Relaxed structures: amorphous Si0.8B0.2O1.38N0.35 on GaN

The learned potential PET-MAD made the insulator by melting and quenching. DFT then relaxed each cell, the stacks only partly.

A periodic stack with two interfaces, and hydrogen caps where the channel is cut (B9Ga120H18N137O69Si36), relaxed in r2SCAN:
389
Lattice="9.5674 5.5237 0 -9.5674 5.5237 0 0 0 46.3119" pbc="T T T"
Ga -6.402 5.489 -0.004
Ga 6.418 5.495 0.039
Ga -1.515 8.355 0.078
Ga 4.714 2.739 0.243
Ga -1.544 2.806 0.157
Ga -3.214 5.513 0.276
N 3.274 7.363 0.528
N -3.152 1.844 0.597
N 0.024 1.874 0.633
N 1.645 4.626 0.558
N -3.175 7.396 0.56
N 1.598 10.001 0.596
N -4.794 4.607 0.691
N -1.617 4.625 0.719
N 4.77 4.589 0.656
N 8.024 4.67 0.68
N -6.387 7.325 0.748
N -0.01 7.28 0.685
Ga 1.604 4.606 2.54
Ga 3.194 7.371 2.532
Ga 1.584 10.102 2.54
Ga -3.19 1.844 2.584
Ga 0.013 1.835 2.581
Ga -4.806 4.596 2.629
Ga 4.772 4.617 2.621
Ga 7.992 4.627 2.597
Ga 0.012 7.349 2.594
Ga -6.394 7.353 2.647
Ga -3.178 7.38 2.635
Ga -1.581 4.605 2.658
N 0 0 3.237
N -4.784 2.762 3.237
N -1.595 2.762 3.237
N 1.595 2.762 3.237
N 4.784 2.762 3.237
N -6.378 5.524 3.237
N -3.189 5.524 3.237
N 0 5.524 3.237
N 3.189 5.524 3.237
N 6.378 5.524 3.237
N -1.595 8.286 3.237
N 1.595 8.286 3.237
Ga 0 0 5.194
Ga -4.784 2.762 5.194
Ga -1.595 2.762 5.194
Ga 1.595 2.762 5.194
Ga 4.784 2.762 5.194
Ga -6.378 5.524 5.194
Ga -3.189 5.524 5.194
Ga 0 5.524 5.194
Ga 3.189 5.524 5.194
Ga 6.378 5.524 5.194
Ga -1.595 8.286 5.194
Ga 1.595 8.286 5.194
N -3.189 1.841 5.835
N 0 1.841 5.835
N 3.189 1.841 5.835
N -7.973 4.603 5.835
N -4.784 4.603 5.835
N -1.595 4.603 5.835
N 1.595 4.603 5.835
N 4.784 4.603 5.835
N 7.973 4.603 5.835
N -3.189 7.365 5.835
N 0 7.365 5.835
N 3.189 7.365 5.835
Ga -3.189 1.841 7.791
Ga 0 1.841 7.791
Ga 3.189 1.841 7.791
Ga -7.973 4.603 7.791
Ga -4.784 4.603 7.791
Ga -1.595 4.603 7.791
Ga 1.595 4.603 7.791
Ga 4.784 4.603 7.791
Ga 7.973 4.603 7.791
Ga -3.189 7.365 7.791
Ga 0 7.365 7.791
Ga 3.189 7.365 7.791
N 0 0 8.432
N -4.784 2.762 8.432
N -1.595 2.762 8.432
N 1.595 2.762 8.432
N 4.784 2.762 8.432
N -6.378 5.524 8.432
N -3.189 5.524 8.432
N 0 5.524 8.432
N 3.189 5.524 8.432
N 6.378 5.524 8.432
N -1.595 8.286 8.432
N 1.595 8.286 8.432
Ga 0 0 10.389
Ga -4.784 2.762 10.389
Ga -1.595 2.762 10.389
Ga 1.595 2.762 10.389
Ga 4.784 2.762 10.389
Ga -6.378 5.524 10.389
Ga -3.189 5.524 10.389
Ga 0 5.524 10.389
Ga 3.189 5.524 10.389
Ga 6.378 5.524 10.389
Ga -1.595 8.286 10.389
Ga 1.595 8.286 10.389
N -3.189 1.841 11.029
N 0 1.841 11.029
N 3.189 1.841 11.029
N -7.973 4.603 11.029
N -4.784 4.603 11.029
N -1.595 4.603 11.029
N 1.595 4.603 11.029
N 4.784 4.603 11.029
N 7.973 4.603 11.029
N -3.189 7.365 11.029
N 0 7.365 11.029
N 3.189 7.365 11.029
H -3.189 1.841 12.049
H 0 1.841 12.049
H 3.189 1.841 12.049
H -7.973 4.603 12.049
H -1.595 4.603 12.049
H 4.784 4.603 12.049
H -3.189 7.365 12.049
H 0 7.365 12.049
H 3.189 7.365 12.049
H -3.189 1.841 16.009
H 0 1.841 16.009
H 3.189 1.841 16.009
H -7.973 4.603 16.009
H -1.595 4.603 16.009
H 4.784 4.603 16.009
H -3.189 7.365 16.009
H 0 7.365 16.009
H 3.189 7.365 16.009
N -3.189 1.841 17.029
N 0 1.841 17.029
N 3.189 1.841 17.029
N -7.973 4.603 17.029
N -4.784 4.603 17.029
N -1.595 4.603 17.029
N 1.595 4.603 17.029
N 4.784 4.603 17.029
N 7.973 4.603 17.029
N -3.189 7.365 17.029
N 0 7.365 17.029
N 3.189 7.365 17.029
Ga 0 0 17.669
Ga -4.784 2.762 17.669
Ga -1.595 2.762 17.669
Ga 1.595 2.762 17.669
Ga 4.784 2.762 17.669
Ga -6.378 5.524 17.669
Ga -3.189 5.524 17.669
Ga 0 5.524 17.669
Ga 3.189 5.524 17.669
Ga 6.378 5.524 17.669
Ga -1.595 8.286 17.669
Ga 1.595 8.286 17.669
N 0 0 19.626
N -4.784 2.762 19.626
N -1.595 2.762 19.626
N 1.595 2.762 19.626
N 4.784 2.762 19.626
N -6.378 5.524 19.626
N -3.189 5.524 19.626
N 0 5.524 19.626
N 3.189 5.524 19.626
N 6.378 5.524 19.626
N -1.595 8.286 19.626
N 1.595 8.286 19.626
Ga -3.189 1.841 20.266
Ga 0 1.841 20.266
Ga 3.189 1.841 20.266
Ga -7.973 4.603 20.266
Ga -4.784 4.603 20.266
Ga -1.595 4.603 20.266
Ga 1.595 4.603 20.266
Ga 4.784 4.603 20.266
Ga 7.973 4.603 20.266
Ga -3.189 7.365 20.266
Ga 0 7.365 20.266
Ga 3.189 7.365 20.266
N -3.189 1.841 22.223
N 0 1.841 22.223
N 3.189 1.841 22.223
N -7.973 4.603 22.223
N -4.784 4.603 22.223
N -1.595 4.603 22.223
N 1.595 4.603 22.223
N 4.784 4.603 22.223
N 7.973 4.603 22.223
N -3.189 7.365 22.223
N 0 7.365 22.223
N 3.189 7.365 22.223
Ga 0 0 22.863
Ga -4.784 2.762 22.863
Ga -1.595 2.762 22.863
Ga 1.595 2.762 22.863
Ga 4.784 2.762 22.863
Ga -6.378 5.524 22.863
Ga -3.189 5.524 22.863
Ga 0 5.524 22.863
Ga 3.189 5.524 22.863
Ga 6.378 5.524 22.863
Ga -1.595 8.286 22.863
Ga 1.595 8.286 22.863
N 0 0 24.82
N -4.784 2.762 24.82
N -1.595 2.762 24.82
N 1.595 2.762 24.82
N 4.784 2.762 24.82
N -6.378 5.524 24.82
N -3.189 5.524 24.82
N 0 5.524 24.82
N 3.189 5.524 24.82
N 6.378 5.524 24.82
N -1.595 8.286 24.82
N 1.595 8.286 24.82
Ga 3.181 7.371 25.368
Ga 6.38 7.354 25.441
Ga 0.01 1.845 25.474
Ga 3.189 1.852 25.503
Ga -4.791 4.604 25.479
Ga -1.597 4.593 25.481
Ga 1.597 4.619 25.503
Ga 4.791 4.603 25.452
Ga 7.963 4.6 25.479
Ga -3.196 7.363 25.474
Ga -0.002 7.372 25.49
Ga 1.588 10.117 25.459
N 3.164 7.41 27.231
N 0.043 1.856 27.409
N 4.793 4.599 27.38
N 7.929 4.594 27.42
N -3.23 7.318 27.416
N 6.369 7.333 27.376
N -0.02 7.382 27.449
N 1.566 10.092 27.392
N 3.183 1.864 27.48
N -4.822 4.574 27.486
N -1.623 4.55 27.454
N 1.615 4.692 27.494
Ga 4.765 8.191 27.938
Ga -3.222 5.487 28.03
Ga 3.278 5.633 27.982
Ga 1.623 8.255 28.031
Ga 0.005 11.034 28.013
Ga -1.589 2.686 28.058
Ga 1.599 2.819 28.131
Ga 4.78 2.786 28.102
Ga -6.457 5.522 28.07
Ga -0.04 5.545 28.11
Ga 6.337 5.523 28.097
Ga -1.626 8.281 28.101
O 4.354 6.519 29.357
O -1.858 2.09 29.762
O -6.848 5.54 29.82
O 9.391 5.488 29.815
O 2.155 7.846 29.752
O 1.467 3.116 29.899
O 4.951 3.266 29.875
O -0.578 5.668 29.863
N -2.005 8.04 29.949
O 6.796 5.172 30.12
O -3.225 5.476 30.126
O -4.921 3.339 30.248
Si 3.601 7.541 30.399
Si 8.124 6.229 30.464
Si -1.781 6.458 30.545
Si -3.217 9.095 30.608
B 1.274 3.756 31.061
Si -4.213 4.533 31.171
O 1.953 4.927 31.375
Si -7.058 5.328 31.377
O 1.941 9.387 31.836
O 3.559 6.903 31.881
O -1.105 0.99 32.018
O 0.429 3.238 32.015
N -5.428 5.397 32.011
O -7.974 6.422 32.12
O -3.175 3.85 32.201
O -1.659 6.609 32.157
B 0.927 8.583 32.228
N -3.108 8.931 32.291
Si 2.221 6.116 32.424
O 1.07 7.241 32.446
Si 0.27 1.712 32.54
O -0.339 9.046 32.467
Si -1.643 8.134 32.79
Si -5.352 5.74 33.703
B -3.479 8.797 33.702
Si -3.205 3.953 33.833
O 2.366 5.575 33.949
O -5.967 7.175 34.045
O 0.16 1.809 34.142
O -3.8 5.451 34.152
O 4.9 3.561 34.285
O -4.301 2.908 34.43
O -1.752 3.661 34.417
N -2.282 8.242 34.375
O -6.293 4.657 34.461
B 3.783 2.855 34.635
Si -0.684 2.709 35.172
Si -5.639 3.393 35.233
O 2.796 7.765 35.213
Si 2.9 6.181 35.352
O 2.816 3.397 35.451
O 4.379 5.639 35.641
Si -1.585 7.968 35.916
O 0.299 3.729 35.962
O -0.351 6.829 35.951
O -1.388 1.705 36.186
O -0.609 9.309 36.202
Si 1.767 3.885 36.56
O -5.279 3.751 36.739
Si 5.109 4.907 36.913
O 6.68 5.222 36.887
N 1.965 5.719 36.892
N -2.77 7.134 36.95
B -4.255 7.444 37.032
O 5.007 3.325 37.063
N -5.27 6.527 37.062
O -7.536 4.888 37.316
Si 0.517 9.759 37.347
Si 7.757 6.296 37.44
Si 0.38 6.788 37.415
Si -5.851 5.079 37.55
B -2.155 6.007 37.683
O -2.51 4.666 37.79
O 0.937 8.235 37.9
O 2.051 3.338 38.03
N 9.11 5.471 38.139
N 4.289 5.809 38.18
B 2.876 5.875 38.201
N -2.792 1.837 38.434
O -0.429 3.069 38.53
N -0.945 6.41 38.48
Si -2.017 3.362 38.706
O -5.205 4.72 39.044
Si 1.034 2.881 39.241
Si 5.39 6.666 39.243
O 2.098 6.144 39.296
B 0.27 0.274 39.365
N 1.302 1.272 39.618
O 4.47 7.781 40.005
O 6.022 5.398 40.078
Si -1.407 6.942 40.108
O -2.161 3.608 40.286
Si -5.409 3.854 40.385
O 1.169 4.016 40.429
N 0.336 10.433 40.476
N -1.896 8.569 40.572
Si 1.341 5.608 40.652
O -2.648 6.063 40.717
O -6.836 4.371 40.876
O -0.025 6.453 40.863
Si -7.781 5.751 41.008
Si 6.547 4.339 41.176
Si -2.745 4.594 41.403
Si -0.659 9.512 41.399
N -4.314 4.042 41.774
O 2.159 5.934 42.033
O 7.765 4.948 42.091
O 5.288 4.292 42.274
N -7.491 6.683 42.273
O 0.212 8.626 42.442
O -1.839 4.405 42.743
O 5.564 6.916 42.764
Si -4.612 2.912 43.033
O 3.351 8.117 43.047
Si 5.255 5.465 43.407
Si 2.549 6.76 43.364
O -1.167 6.53 43.507
B -1.136 5.155 43.623
Si -0.15 7.783 43.757
Si -7.545 6.626 43.88
O 3.669 5.724 44.182
O 0.613 0.467 44.528
O -4.143 3.317 44.543
N 1.313 7.173 44.483
O 2.166 2.633 44.557
O 6.186 5.071 44.627
O -6.292 5.742 44.559
O -0.505 4.562 44.682
O -0.897 8.787 44.758
Ga -4.705 2.824 46.218
Ga 1.627 2.756 46.246
Ga -9.495 5.503 46.155
Ga 0.025 5.489 46.21
Ga 3.244 5.523 46.212
Ga 1.573 8.147 46.185

A periodic stack with two interfaces, and hydrogen caps where the channel is cut (B9Ga120H18N137O69Si36), relaxed in r2SCAN:
389
Lattice="9.5674 5.5237 0 -9.5674 5.5237 0 0 0 46.4716" pbc="T T T"
Ga -3.169 5.36 0.001
Ga -6.415 5.482 0.016
Ga -0.05 10.958 0.041
Ga -1.657 8.235 0.06
Ga 1.575 8.288 0.208
N -0.061 1.823 0.474
N -4.805 4.535 0.594
N -1.51 4.631 0.648
N 1.611 4.599 0.624
N 4.819 4.677 0.642
N -6.402 7.332 0.608
N -3.278 7.264 0.552
N -3.173 1.837 0.671
N 3.146 7.344 0.669
N -0.026 7.389 0.694
N 1.567 10.125 0.726
N -1.595 10.064 0.756
Ga -0.01 1.844 2.538
Ga 3.187 1.84 2.566
Ga -7.978 4.609 2.649
Ga -4.788 4.593 2.578
Ga -1.576 4.607 2.6
Ga 1.599 4.605 2.568
Ga 4.791 4.621 2.58
Ga -3.21 7.351 2.561
Ga -0.01 7.366 2.63
Ga 3.19 7.352 2.618
Ga 6.385 7.359 2.598
Ga -1.597 10.122 2.64
N 0 0 3.237
N -4.784 2.762 3.237
N -1.595 2.762 3.237
N 1.595 2.762 3.237
N 4.784 2.762 3.237
N -6.378 5.524 3.237
N -3.189 5.524 3.237
N 0 5.524 3.237
N 3.189 5.524 3.237
N 6.378 5.524 3.237
N -1.595 8.286 3.237
N 1.595 8.286 3.237
Ga 0 0 5.194
Ga -4.784 2.762 5.194
Ga -1.595 2.762 5.194
Ga 1.595 2.762 5.194
Ga 4.784 2.762 5.194
Ga -6.378 5.524 5.194
Ga -3.189 5.524 5.194
Ga 0 5.524 5.194
Ga 3.189 5.524 5.194
Ga 6.378 5.524 5.194
Ga -1.595 8.286 5.194
Ga 1.595 8.286 5.194
N -3.189 1.841 5.835
N 0 1.841 5.835
N 3.189 1.841 5.835
N -7.973 4.603 5.835
N -4.784 4.603 5.835
N -1.595 4.603 5.835
N 1.595 4.603 5.835
N 4.784 4.603 5.835
N 7.973 4.603 5.835
N -3.189 7.365 5.835
N 0 7.365 5.835
N 3.189 7.365 5.835
Ga -3.189 1.841 7.792
Ga 0 1.841 7.792
Ga 3.189 1.841 7.792
Ga -7.973 4.603 7.792
Ga -4.784 4.603 7.792
Ga -1.595 4.603 7.792
Ga 1.595 4.603 7.792
Ga 4.784 4.603 7.792
Ga 7.973 4.603 7.792
Ga -3.189 7.365 7.792
Ga 0 7.365 7.792
Ga 3.189 7.365 7.792
N 0 0 8.432
N -4.784 2.762 8.432
N -1.595 2.762 8.432
N 1.595 2.762 8.432
N 4.784 2.762 8.432
N -6.378 5.524 8.432
N -3.189 5.524 8.432
N 0 5.524 8.432
N 3.189 5.524 8.432
N 6.378 5.524 8.432
N -1.595 8.286 8.432
N 1.595 8.286 8.432
Ga 0 0 10.389
Ga -4.784 2.762 10.389
Ga -1.595 2.762 10.389
Ga 1.595 2.762 10.389
Ga 4.784 2.762 10.389
Ga -6.378 5.524 10.389
Ga -3.189 5.524 10.389
Ga 0 5.524 10.389
Ga 3.189 5.524 10.389
Ga 6.378 5.524 10.389
Ga -1.595 8.286 10.389
Ga 1.595 8.286 10.389
N -3.189 1.841 11.029
N 0 1.841 11.029
N 3.189 1.841 11.029
N -7.973 4.603 11.029
N -4.784 4.603 11.029
N -1.595 4.603 11.029
N 1.595 4.603 11.029
N 4.784 4.603 11.029
N 7.973 4.603 11.029
N -3.189 7.365 11.029
N 0 7.365 11.029
N 3.189 7.365 11.029
H -3.189 1.841 12.049
H 0 1.841 12.049
H 3.189 1.841 12.049
H -7.973 4.603 12.049
H -1.595 4.603 12.049
H 4.784 4.603 12.049
H -3.189 7.365 12.049
H 0 7.365 12.049
H 3.189 7.365 12.049
H -3.189 1.841 16.009
H 0 1.841 16.009
H 3.189 1.841 16.009
H -7.973 4.603 16.009
H -1.595 4.603 16.009
H 4.784 4.603 16.009
H -3.189 7.365 16.009
H 0 7.365 16.009
H 3.189 7.365 16.009
N -3.189 1.841 17.029
N 0 1.841 17.029
N 3.189 1.841 17.029
N -7.973 4.603 17.029
N -4.784 4.603 17.029
N -1.595 4.603 17.029
N 1.595 4.603 17.029
N 4.784 4.603 17.029
N 7.973 4.603 17.029
N -3.189 7.365 17.029
N 0 7.365 17.029
N 3.189 7.365 17.029
Ga 0 0 17.669
Ga -4.784 2.762 17.669
Ga -1.595 2.762 17.669
Ga 1.595 2.762 17.669
Ga 4.784 2.762 17.669
Ga -6.378 5.524 17.669
Ga -3.189 5.524 17.669
Ga 0 5.524 17.669
Ga 3.189 5.524 17.669
Ga 6.378 5.524 17.669
Ga -1.595 8.286 17.669
Ga 1.595 8.286 17.669
N 0 0 19.626
N -4.784 2.762 19.626
N -1.595 2.762 19.626
N 1.595 2.762 19.626
N 4.784 2.762 19.626
N -6.378 5.524 19.626
N -3.189 5.524 19.626
N 0 5.524 19.626
N 3.189 5.524 19.626
N 6.378 5.524 19.626
N -1.595 8.286 19.626
N 1.595 8.286 19.626
Ga -3.189 1.841 20.266
Ga 0 1.841 20.266
Ga 3.189 1.841 20.266
Ga -7.973 4.603 20.266
Ga -4.784 4.603 20.266
Ga -1.595 4.603 20.266
Ga 1.595 4.603 20.266
Ga 4.784 4.603 20.266
Ga 7.973 4.603 20.266
Ga -3.189 7.365 20.266
Ga 0 7.365 20.266
Ga 3.189 7.365 20.266
N -3.189 1.841 22.223
N 0 1.841 22.223
N 3.189 1.841 22.223
N -7.973 4.603 22.223
N -4.784 4.603 22.223
N -1.595 4.603 22.223
N 1.595 4.603 22.223
N 4.784 4.603 22.223
N 7.973 4.603 22.223
N -3.189 7.365 22.223
N 0 7.365 22.223
N 3.189 7.365 22.223
Ga 0 0 22.863
Ga -4.784 2.762 22.863
Ga -1.595 2.762 22.863
Ga 1.595 2.762 22.863
Ga 4.784 2.762 22.863
Ga -6.378 5.524 22.863
Ga -3.189 5.524 22.863
Ga 0 5.524 22.863
Ga 3.189 5.524 22.863
Ga 6.378 5.524 22.863
Ga -1.595 8.286 22.863
Ga 1.595 8.286 22.863
N 0 0 24.82
N -4.784 2.762 24.82
N -1.595 2.762 24.82
N 1.595 2.762 24.82
N 4.784 2.762 24.82
N -6.378 5.524 24.82
N -3.189 5.524 24.82
N 0 5.524 24.82
N 3.189 5.524 24.82
N 6.378 5.524 24.82
N -1.595 8.286 24.82
N 1.595 8.286 24.82
Ga 3.198 1.854 25.392
Ga -3.187 7.38 25.406
Ga 1.587 10.116 25.44
Ga -3.189 1.842 25.535
Ga -0.009 1.843 25.498
Ga -4.793 4.585 25.452
Ga -1.583 4.588 25.454
Ga 1.601 4.6 25.458
Ga 4.802 4.614 25.545
Ga 7.968 4.618 25.495
Ga 0.001 7.375 25.508
Ga 3.181 7.375 25.451
N -6.328 7.391 27.284
N -3.178 7.369 27.313
N 3.167 7.407 27.331
N -7.942 4.611 27.363
N -1.609 4.594 27.431
N 1.609 4.577 27.385
N 7.992 4.651 27.427
N -3.193 1.882 27.512
N -0.022 1.868 27.468
N -4.798 4.604 27.502
N -0.013 7.387 27.484
N 4.842 4.627 27.575
Ga -6.406 5.596 27.839
Ga -3.192 5.563 27.789
Ga 1.642 2.74 28
Ga 0.044 5.525 28.044
Ga 3.176 5.57 28.022
Ga -9.529 5.525 28.07
Ga -4.767 8.251 28.085
Ga -1.635 8.328 28.055
Ga -1.597 2.778 28.17
Ga 4.716 8.238 28.157
Ga 1.612 8.308 28.152
Ga 6.481 5.569 28.297
O 2.104 2.108 29.623
O 2.675 6.022 29.669
O -4.696 7.515 29.749
O -2.358 8.622 29.679
O -0.172 5.16 29.781
O -9.121 5.34 29.794
O 4.357 8.066 29.927
O 6.941 6.102 30.023
N 1.705 8.459 30.046
O -1.504 2.934 30.208
Si 2.98 7.374 30.504
Si -3.402 7.89 30.667
Si 0.817 9.668 30.82
Si -0.481 4.143 30.942
Si 2.166 2.697 31.101
Si -2.172 1.586 31.183
O 3.089 4.022 31.168
O -2.842 6.441 31.187
O 0.648 3.139 31.464
O -0.658 9.317 31.549
O -3.325 2.466 31.888
O -3.79 8.845 31.896
N 2.994 6.769 32.136
O 2.603 1.681 32.256
N -8.191 4.787 32.323
N -0.833 5.028 32.37
Si 3.077 5.062 32.416
N -1.142 0.971 32.466
Si -2.307 5.871 32.611
Si -0.345 10.37 32.77
B 5.47 3.905 33.096
Si -3.882 3.226 33.212
O -3.414 4.79 33.154
O 4.45 4.799 33.221
Si -7.432 5.995 33.233
O 1.824 4.583 33.33
O 4.079 8.586 33.341
B 3.239 7.499 33.38
O -1.968 7.104 33.582
Si 0.264 4.733 33.703
Si -0.549 1.769 33.911
O -6.084 5.778 34.101
O -0.333 3.317 34.245
O 6.188 3.664 34.21
N 0.798 0.794 34.297
N -0.766 9.668 34.292
O -3.186 2.403 34.397
Si -1.973 8.445 34.516
O 2.693 7.064 34.578
O 0.319 5.848 34.894
O -1.327 1.134 35.31
Si -0.136 10.842 35.448
Si -5.445 5.847 35.57
Si 1.503 6.714 35.631
Si -2.857 1.709 35.827
O -4.613 4.466 35.773
O -4.371 7.027 35.906
O -1.947 7.886 36.033
O 0.947 8.066 36.246
N 5.755 6.076 36.401
O -6.68 6.023 36.605
O -2.597 2.982 36.815
Si -3.067 7.103 36.908
Si -3.614 4.205 37.041
O 1.985 5.874 37.008
N 0.263 10.576 36.967
O -2.717 5.541 37.257
B 5.347 5.497 37.51
Si 0.738 9.108 37.499
O 3.694 2.56 37.899
Si -6.81 6.792 38.023
O -4.66 3.865 38.221
B 1.681 6.09 38.274
O 2.191 9.035 38.33
N -3.185 7.915 38.425
O -0.436 8.466 38.433
O 1.289 1.769 38.534
N 4.919 4.89 38.6
Si 4.875 3.253 38.791
Si -6.043 4.127 38.996
O -6.27 5.734 39.159
Si -1.75 8.273 39.336
N 1.334 6.319 39.493
Si 0.745 1.586 40.038
O -2.169 9.63 40.144
O -0.602 2.487 40.305
O 4.435 2.807 40.297
O -9.099 5.5 40.327
O -3.334 3.181 40.525
O -5.718 3.539 40.51
O -1.141 7.194 40.456
Si 0.497 7.125 40.689
O 0.938 8.706 40.932
O 1.91 2.059 41.075
Si -1.969 2.513 41.174
B -4.546 3.321 41.162
B 0.929 10.03 41.166
O 7.221 6.503 41.415
Si 3.43 2.509 41.49
Si 7.023 4.922 41.452
O 5.515 4.681 41.958
B 4.239 5.05 42.2
O 0.825 6.41 42.181
N 3.223 4.009 42.362
O 3.903 6.375 42.449
N -8.164 5 42.474
N -5.466 6.885 42.517
O -1.863 3.416 42.557
O -1.509 9.868 42.587
N -4.581 3.277 42.677
B 0.746 0.661 42.808
B -4.408 6.266 42.844
O -0.047 1.459 43.279
O -3.36 5.601 43.282
Si -3.141 3.947 43.384
Si 3.983 7.639 43.453
Si 1.305 6.506 43.706
N 2.216 8.032 43.922
Si 1.741 9.706 43.924
Si 2.908 3.841 44.004
Si -1.475 9.872 44.171
O 2.499 5.457 44.469
O 1.72 2.943 44.595
O 0.085 6.188 44.705
O 0.195 9.934 44.749
O 4.278 3.536 44.811
O -6.723 4.992 44.758
O -1.978 8.476 44.767
O 7.374 5.632 44.853
O 4.675 7.274 44.868
O -2.856 3.824 45.015
Ga -1.7 2.822 46.409
Ga 1.579 2.751 46.391
Ga 4.728 2.82 46.423
Ga 3.199 5.537 46.403
Ga 0.059 5.581 46.436
Ga 6.457 5.532 46.464
Ga 4.786 8.194 46.452
